Relaxed crystal structures

Ba2LaBiO6 (C2/m), relaxed in r2SCAN:
{"group": "I2/m", "cell": {"a": 6.27, "b": 6.205, "c": 8.767, "beta": 90.69}, "sites": [["Ba", "4i", 0.5083, 0, 0.2475], ["La", "2a", 0, 0, 0], ["Bi", "2c", 0, 0, 0.5], ["O", "4i", 0.0769, 0, 0.2658], ["O", "8j", 0.2668, 0.2612, -0.0428]]}

Ba2YAuO4 (P4/mmm), relaxed in r2SCAN:
{"group": "P4/mmm", "cell": {"a": 4.335, "c": 8.527}, "sites": [["Ba", "2g", 0, 0, 0.2789], ["Au", "1c", 0.5, 0.5, 0], ["Y", "1d", 0.5, 0.5, 0.5], ["O", "2e", 0, 0.5, 0.5], ["O", "2h", 0.5, 0.5, 0.2331]]}

Ba2LaAuO6 (C2/m), relaxed in r2SCAN:
{"group": "I2/m", "cell": {"a": 6.114, "b": 6.055, "c": 8.579, "beta": 90.27}, "sites": [["Ba", "4i", 0.5023, 0, 0.2481], ["La", "2a", 0, 0, 0], ["Au", "2c", 0, 0, 0.5], ["O", "4i", 0.0453, 0, 0.2689], ["O", "8j", 0.2699, 0.2669, -0.0238]]}
